Relaxed surfaces of Al3FeCo (P3m1)

Miller indices refer to the conventional cell with roughly a = 4.0 Å, c = 4.8 Å. A slab's termination, or an adsorbate's site, needn't be the most stable one. Unless it was free, the lattice is the bulk crystal's, which may come from another functional.

A (10-10) slab (18 Al, 6 Co and 6 Fe atoms), relaxed in r2SCAN with the first 10 atoms held:
30
Lattice="4.066 0 0 0 9.8695 0 0 0 23.53" pbc="T T F"
Al 2.033 0.219 10.591
Al 2.033 5.154 10.591
Co 0 0.574 11.765
Al 0 3.088 11.765
Co 0 5.509 11.765
Al 0 8.022 11.765
Al 2.033 1.752 12.939
Fe 2.033 4.236 12.939
Al 2.033 6.687 12.939
Fe 2.033 9.171 12.939
Al 0 0.56 7.122
Al 0 5.494 7.122
Co 2.033 0.565 8.246
Al 2.033 3.039 8.233
Co 2.033 5.5 8.246
Al 2.033 7.974 8.233
Fe 0 4.232 9.329
Fe 0 9.167 9.329
Al 0 1.759 9.499
Al 0 6.694 9.499
Al 0 0.275 14.068
Al 0 5.21 14.068
Al 2.033 3.123 15.275
Al 2.033 8.058 15.275
Co 2.033 0.587 15.419
Co 2.033 5.522 15.419
Fe 0 4.345 16.341
Fe 0 9.279 16.341
Al 0 1.831 16.378
Al 0 6.766 16.378

A (10-10) slab (18 Al, 6 Co and 6 Fe atoms, net moment 0.5 μB), relaxed in r2SCAN with the first 12 atoms held:
30
Lattice="4.066 0 0 0 9.8695 0 0 0 24.7037" pbc="T T F"
Al 2.033 0.219 10.591
Al 2.033 5.154 10.591
Co 0 0.574 11.765
Al 0 3.088 11.765
Co 0 5.509 11.765
Al 0 8.022 11.765
Al 2.033 1.752 12.939
Fe 2.033 4.236 12.939
Al 2.033 6.687 12.939
Fe 2.033 9.171 12.939
Al 0 0.219 14.112
Al 0 5.154 14.112
Al 0 5.455 7.16
Al 2.033 7.887 8.143
Co 2.033 0.467 8.325
Co 2.033 5.521 8.257
Al 2.033 3.136 8.392
Fe 0 9.228 9.219
Al 0 1.749 9.37
Fe 0 4.236 9.385
Al 0 6.699 9.485
Al 2.033 8.051 15.222
Co 2.033 0.637 15.335
Al 2.033 3.088 15.271
Co 2.033 5.476 15.439
Al 0 1.722 16.423
Fe 0 4.348 16.394
Fe 0 9.215 16.415
Al 0 6.811 16.498
Al 2.033 9.438 17.572

A (0001) slab (12 Al, 4 Co and 4 Fe atoms, net moment 0.8 μB), relaxed in r2SCAN with the first 10 atoms held:
20
Lattice="4.066 0 0 -2.033 3.5212 0 0 0 32.5439" pbc="T T F"
Al 0 2.347 12.005
Fe 2.033 1.174 13.153
Al 0 0 14.071
Co 0 2.347 14.426
Al 2.033 1.174 15.604
Al 0 2.347 16.94
Fe 2.033 1.174 18.088
Al 0 0 19.006
Co 0 2.347 19.361
Al 2.033 1.174 20.539
Al 0 2.347 7.205
Fe 2.033 1.174 8.069
Al 0 0 9.103
Co 0 2.347 9.591
Al 2.033 1.174 10.614
Al 0 2.347 21.893
Fe 2.033 1.174 23.025
Al 0 0 24.115
Co 0 2.347 24.329
Al 2.033 1.174 25.446

A (11-20) slab (36 Al, 12 Co and 12 Fe atoms), relaxed in r2SCAN:
60
Lattice="7.0425 0 0 0 9.8695 0 0 0 24.305" pbc="T T F"
Al 3.51 0.502 6.88
Al 3.51 5.437 6.88
Al 1.037 1.722 7.028
Al 5.824 3.054 7.05
Al 1.037 6.656 7.028
Al 5.824 7.989 7.05
Co 5.845 0.547 7.214
Fe 1.241 4.258 7.215
Co 5.845 5.482 7.214
Fe 1.241 9.193 7.215
Fe 4.568 4.301 8.946
Fe 4.568 9.236 8.946
Co 2.386 0.426 9.1
Al 2.332 2.925 9.091
Co 2.386 5.36 9.1
Al 2.332 7.86 9.091
Al 6.996 0.15 9.183
Al 4.747 1.778 9.193
Al 6.996 5.085 9.183
Al 4.747 6.713 9.193
Fe 1.298 4.229 10.998
Fe 1.298 9.164 10.998
Co 5.863 0.696 11.146
Al 5.925 3.203 11.139
Co 5.863 5.631 11.146
Al 5.925 8.138 11.139
Al 3.604 0.072 11.239
Al 1.164 1.745 11.222
Al 3.604 5.007 11.239
Al 1.164 6.679 11.222
Al 0.083 0.072 13.066
Al 4.686 1.745 13.083
Al 0.083 5.007 13.066
Al 4.686 6.679 13.083
Co 2.341 0.696 13.159
Al 2.404 3.203 13.166
Co 2.341 5.631 13.159
Al 2.404 8.138 13.166
Fe 4.82 4.229 13.307
Fe 4.82 9.164 13.307
Al 3.475 0.15 15.122
Al 1.225 1.778 15.112
Al 3.475 5.085 15.122
Al 1.225 6.713 15.112
Co 5.907 0.426 15.205
Al 5.853 2.925 15.214
Co 5.907 5.36 15.205
Al 5.853 7.86 15.214
Fe 1.046 4.301 15.359
Fe 1.046 9.236 15.359
Co 2.324 0.547 17.091
Fe 4.762 4.258 17.09
Co 2.324 5.482 17.091
Fe 4.762 9.193 17.09
Al 4.558 1.722 17.277
Al 2.302 3.054 17.255
Al 4.558 6.656 17.277
Al 2.302 7.989 17.255
Al 7.031 0.502 17.425
Al 7.031 5.437 17.425

A (01-11) slab (24 Al, 8 Co and 8 Fe atoms), relaxed in r2SCAN with the first 20 atoms held:
40
Lattice="4.066 0 0 0 12.1245 0 0 0 24.47" pbc="T T F"
Al 0 5.24 9.936
Al 2.033 11.303 9.936
Fe 0 0.795 10.225
Fe 2.033 6.857 10.225
Al 2.033 2.224 10.647
Al 0 8.286 10.647
Co 0 3.194 11.396
Co 2.033 9.257 11.396
Al 2.033 4.835 11.667
Al 0 10.898 11.667
Al 0 1.223 12.803
Al 2.033 7.286 12.803
Fe 2.033 2.84 13.091
Fe 0 8.903 13.091
Al 0 4.269 13.513
Al 2.033 10.331 13.513
Co 2.033 5.24 14.263
Co 0 11.302 14.263
Al 2.033 0.818 14.534
Al 0 6.881 14.534
Al 2.033 3.373 7.318
Al 0 9.436 7.318
Fe 0 4.916 7.467
Fe 2.033 10.978 7.467
Al 0 0.29 7.598
Al 2.033 6.352 7.598
Co 2.033 1.159 8.542
Co 0 7.221 8.542
Al 0 2.78 8.829
Al 2.033 8.843 8.829
Al 2.033 3.289 15.684
Al 0 9.351 15.684
Fe 0 4.893 15.916
Fe 2.033 10.956 15.916
Al 2.033 5.925 16.802
Al 0 11.987 16.802
Co 2.033 1.11 16.885
Co 0 7.172 16.885
Al 0 2.496 17.071
Al 2.033 8.558 17.071

A (10-11) slab (24 Al, 8 Co and 8 Fe atoms), relaxed in r2SCAN with the first 20 atoms held:
40
Lattice="4.066 0 0 0 12.1245 0 0 0 24.3617" pbc="T T F"
Al 2.033 1.832 9.936
Al 0 7.894 9.936
Al 0 0.063 10.116
Al 2.033 6.125 10.116
Al 0 4.195 10.181
Al 2.033 10.258 10.181
Co 2.033 3.802 11.343
Co 0 9.865 11.343
Fe 0 2.085 11.559
Fe 2.033 8.147 11.559
Al 2.033 5.849 12.803
Al 0 11.911 12.803
Al 2.033 2.15 13.047
Al 0 4.08 12.983
Al 0 8.212 13.047
Al 2.033 10.142 12.983
Co 0 1.757 14.209
Co 2.033 7.819 14.209
Fe 2.033 0.04 14.425
Fe 0 6.102 14.425
Al 0 0.15 7.426
Al 2.033 1.979 7.361
Al 0 3.762 7.441
Al 2.033 6.213 7.426
Al 0 8.042 7.361
Al 2.033 9.824 7.441
Co 0 5.928 8.465
Co 2.033 11.99 8.465
Fe 2.033 4.06 8.72
Fe 0 10.123 8.72
Al 0 3.679 15.637
Al 2.033 9.741 15.637
Al 2.033 2.046 15.868
Al 0 8.108 15.868
Al 0 0.414 16.089
Al 2.033 6.476 16.089
Co 0 5.625 16.845
Co 2.033 11.688 16.845
Fe 2.033 4.288 17.158
Fe 0 10.351 17.158

A (02-21) slab (24 Al, 8 Co and 8 Fe atoms, net moment 0.4 μB), relaxed in r2SCAN with the first 14 atoms held:
40
Lattice="4.066 0 0 -2.033 10.4789 0 0 0 27.4434" pbc="T T F"
Co 0 2.118 11.373
Al 0 7.221 12.045
Al 2.033 3.623 12.082
Al 2.033 10.317 12.186
Fe 2.033 1.314 12.906
Co 2.033 7.949 13.031
Al 0 2.573 13.703
Al 0 9.454 13.74
Al 2.033 5.669 13.845
Fe 0 7.145 14.564
Co 2.033 3.302 14.689
Al 0 4.806 15.399
Al 2.033 8.404 15.361
Al 2.033 1.021 15.503
Al 0 0.636 7.008
Al 2.033 3.308 7.438
Fe 0 4.895 8.013
Co 2.033 0.956 8.099
Al 2.033 6.228 8.568
Al 0 2.493 8.922
Al 0 9.114 8.903
Fe 0 0.089 9.477
Co 0 6.746 9.679
Al 2.033 1.314 10.431
Al 2.033 8.268 10.442
Al 0 4.521 10.634
Fe 2.033 5.953 11.215
Fe 0 2.487 16.202
Co 0 9.177 16.434
Al 0 0.158 17.006
Al 2.033 3.797 16.967
Al 0 6.85 17.11
Fe 2.033 8.369 17.844
Co 0 4.519 18.146
Al 2.033 6.062 18.686
Al 0 2.2 18.768
Al 0 8.925 19.064
Co 2.033 10.237 19.322
Fe 2.033 3.68 19.374
Al 2.033 0.972 19.828

A (01-12) slab (36 Al, 12 Co and 12 Fe atoms), relaxed in r2SCAN with the first 20 atoms held:
60
Lattice="4.066 0 0 0 17.1987 0 0 0 24.6264" pbc="T T F"
Al 2.033 3.009 11.111
Al 2.033 11.609 11.111
Fe 0 1.522 11.189
Al 2.033 5.812 11.203
Fe 0 10.121 11.189
Al 2.033 14.411 11.203
Co 0 4.174 11.494
Al 2.033 8.501 11.456
Co 0 12.774 11.494
Al 2.033 17.1 11.456
Al 0 5.893 13.132
Al 0 14.493 13.132
Al 0 0.096 13.223
Fe 2.033 4.405 13.21
Al 0 8.696 13.223
Fe 2.033 13.005 13.21
Al 0 2.785 13.477
Co 2.033 7.058 13.515
Al 0 11.384 13.477
Co 2.033 15.657 13.515
Al 2.033 5.871 6.707
Al 2.033 14.471 6.707
Al 2.033 0.132 7.203
Fe 0 4.454 7.176
Al 2.033 8.731 7.203
Fe 0 13.054 7.176
Al 2.033 2.867 7.467
Al 2.033 11.466 7.467
Co 0 6.894 7.611
Co 0 15.493 7.611
Fe 2.033 7.129 9.002
Fe 2.033 15.729 9.002
Al 0 0.06 9.189
Al 0 2.868 9.167
Al 0 8.659 9.189
Al 0 11.468 9.167
Co 2.033 1.311 9.459
Al 0 5.512 9.498
Co 2.033 9.911 9.459
Al 0 14.111 9.498
Al 2.033 0.146 15.187
Al 2.033 2.979 15.213
Al 2.033 8.745 15.187
Al 2.033 11.578 15.213
Fe 0 7.232 15.259
Fe 0 15.831 15.259
Co 0 1.426 15.549
Al 2.033 5.672 15.491
Co 0 10.026 15.549
Al 2.033 14.272 15.491
Fe 2.033 1.624 17.215
Al 0 5.58 17.202
Fe 2.033 10.224 17.215
Al 0 14.179 17.202
Co 2.033 4.093 17.372
Al 0 8.471 17.393
Co 2.033 12.692 17.372
Al 0 17.071 17.393
Al 0 2.917 17.665
Al 0 11.517 17.665

A (20-21) slab (24 Al, 8 Co and 8 Fe atoms, net moment 1 μB), relaxed in r2SCAN with the first 15 atoms held:
40
Lattice="4.066 0 0 2.033 10.4789 0 0 0 27.6504" pbc="T T F"
Al 4.066 10.157 11.454
Co 4.066 3.611 11.611
Al 2.033 8.319 12.045
Fe 2.033 2.018 12.289
Al 4.066 5.978 12.456
Al 2.033 4.326 13.113
Co 4.066 8.259 13.269
Al 4.066 2.488 13.703
Fe 2.033 6.666 13.947
Al 2.033 0.147 14.114
Al 2.033 8.974 14.771
Co 2.033 2.427 14.928
Al 4.066 7.135 15.361
Fe 4.066 0.835 15.606
Al 2.033 4.795 15.772
Al 4.066 4.979 7.281
Al 2.033 2.562 7.876
Al 4.066 0.8 8.334
Co 2.033 4.874 8.357
Al 4.066 9.554 8.769
Fe 4.066 3.125 9.084
Al 2.033 7.112 9.141
Al 4.066 5.488 9.832
Co 2.033 9.434 9.905
Al 2.033 3.691 10.39
Fe 4.066 7.849 10.586
Al 4.066 1.306 10.908
Al 4.066 3.141 16.396
Co 2.033 7.124 16.508
Al 2.033 1.367 17.019
Fe 4.066 5.433 17.368
Al 2.033 9.42 17.375
Al 4.066 7.834 17.992
Co 4.066 1.099 18.363
Al 2.033 6.332 18.716
Fe 4.066 10.216 18.858
Al 4.066 3.447 19.064
Al 2.033 1.951 19.811
Co 4.066 5.692 19.752
Fe 2.033 4.417 20.214
